Relaxed point defects in CoAs3 (Im-3)

Each is one defect in a periodic cell, named by the atoms that it adds and removes. Nearby atoms may have rearranged, and its site needn't be the most stable one. Unless it was free, the lattice is the bulk crystal's, which may come from another functional.

One interstitial C atom (As96CCo32, atomic moments summing to 1.7 μB), loosely relaxed in r2SCAN:
129
Lattice="8.2001 8.2001 -8.2001 8.2001 8.2001 8.2001 8.2001 -8.2001 -8.2001" pbc="T T T"
Co 14.362 2.041 -14.353
As 16.411 1.247 -13.598
As 13.547 -1.292 -12.304
As 13.546 1.303 -12.304
As 15.107 4.108 -11.075
As 17.702 4.112 -11.071
As 16.405 1.251 -11.005
Co 10.266 -2.053 -10.262
Co 10.255 2.054 -10.252
Co 14.357 2.058 -10.254
Co 18.451 2.065 -10.257
As 12.319 -2.856 -9.51
As 12.307 2.867 -9.502
As 12.305 5.348 -9.502
As 20.508 5.353 -9.502
As 11.003 0.002 -9.441
As 13.605 0.007 -9.445
As 9.436 -5.43 -8.208
As 9.503 -2.845 -8.219
As 9.443 2.803 -8.2
As 15.172 2.805 -8.207
As 17.644 2.813 -8.208
As 9.446 5.404 -8.204
As 15.171 5.402 -8.2
As 17.645 5.405 -8.2
C 7.258 -0.938 -7.259
As 11.025 0.01 -6.97
As 13.611 0.008 -6.971
As 11.009 8.209 -6.969
As 13.606 8.206 -6.973
As 19.206 8.209 -6.968
As 21.802 8.201 -6.967
As 12.325 -2.861 -6.908
As 12.311 2.872 -6.902
As 20.508 5.349 -6.904
As 12.307 5.351 -6.906
Co 10.293 -2.055 -6.166
Co 14.358 2.058 -6.157
Co 18.449 2.053 -6.16
Co 6.159 6.16 -6.154
Co 10.258 6.163 -6.155
Co 14.359 6.156 -6.159
Co 18.458 6.158 -6.155
Co 6.123 -2.078 -6.121
Co 6.171 2.094 -6.142
Co 10.267 2.067 -6.146
As 8.273 -1.127 -5.574
As 16.402 1.248 -5.407
As 8.224 1.309 -5.354
As 8.209 6.972 -5.403
As 16.41 6.97 -5.409
As 16.407 9.45 -5.404
As 6.919 -4.107 -5.348
As 9.517 -4.091 -5.342
As 6.913 4.126 -5.334
As 9.512 4.118 -5.339
As 15.107 4.106 -5.341
As 17.705 4.106 -5.348
As 5.348 -1.281 -4.091
As 11.073 -1.294 -4.103
As 13.545 -1.293 -4.103
As 5.343 1.317 -4.107
As 11.08 1.306 -4.099
As 13.551 1.303 -4.105
As 11.067 6.91 -4.106
As 13.536 6.913 -4.124
As 19.275 6.905 -4.106
As 11.068 9.51 -4.104
As 13.539 9.516 -4.117
As 19.272 9.504 -4.104
As 6.912 4.109 -2.863
As 9.513 4.104 -2.866
As 15.108 4.107 -2.868
As 17.708 4.1 -2.875
As 15.105 12.312 -2.873
As 17.706 12.305 -2.87
As 8.211 1.24 -2.771
As 16.41 1.247 -2.813
As 8.209 6.967 -2.803
As 16.41 6.968 -2.823
As 16.403 9.446 -2.801
As 8.202 -1.219 -2.705
Co 2.057 -2.046 -2.056
Co 14.364 2.049 -2.051
Co 6.153 2.06 -2.054
Co 10.257 6.15 -2.059
Co 6.163 6.158 -2.055
Co 14.346 6.169 -2.091
Co 14.35 10.267 -2.065
Co 6.156 -2.039 -2.04
Co 10.251 -2.038 -2.046
Co 10.268 2.058 -2.047
As 4.106 2.864 -1.308
As 12.315 2.87 -1.299
As 12.309 5.348 -1.317
As 13.561 8.222 -1.302
As 12.303 11.074 -1.302
As 2.808 0.002 -1.247
As 5.399 0.01 -1.244
As 11.014 0.008 -1.241
As 13.606 0.002 -1.242
As 10.971 8.208 -1.232
As 15.276 5.576 -0.071
As 15.186 2.703 0.002
As 6.972 2.809 -0.007
As 9.448 2.809 -0.002
As 6.976 5.407 -0.006
As 9.444 5.399 -0.008
As 15.174 11.024 -0.007
As 15.175 13.609 -0.005
As 13.778 8.276 1.128
As 10.911 8.201 1.217
As 4.109 2.862 1.293
As 12.308 2.872 1.297
As 12.293 5.352 1.284
As 12.307 11.069 1.299
Co 6.159 2.057 2.039
Co 10.257 2.056 2.046
Co 6.16 6.157 2.045
Co 10.242 6.155 2.04
Co 2.06 2.056 2.051
As 8.201 6.966 2.799
As 6.909 4.106 2.854
As 9.503 4.105 2.856
As 11.076 6.907 4.095
As 11.074 9.502 4.088
As 8.209 6.967 5.397
Co 6.159 6.159 6.146
Co 10.26 10.249 6.136
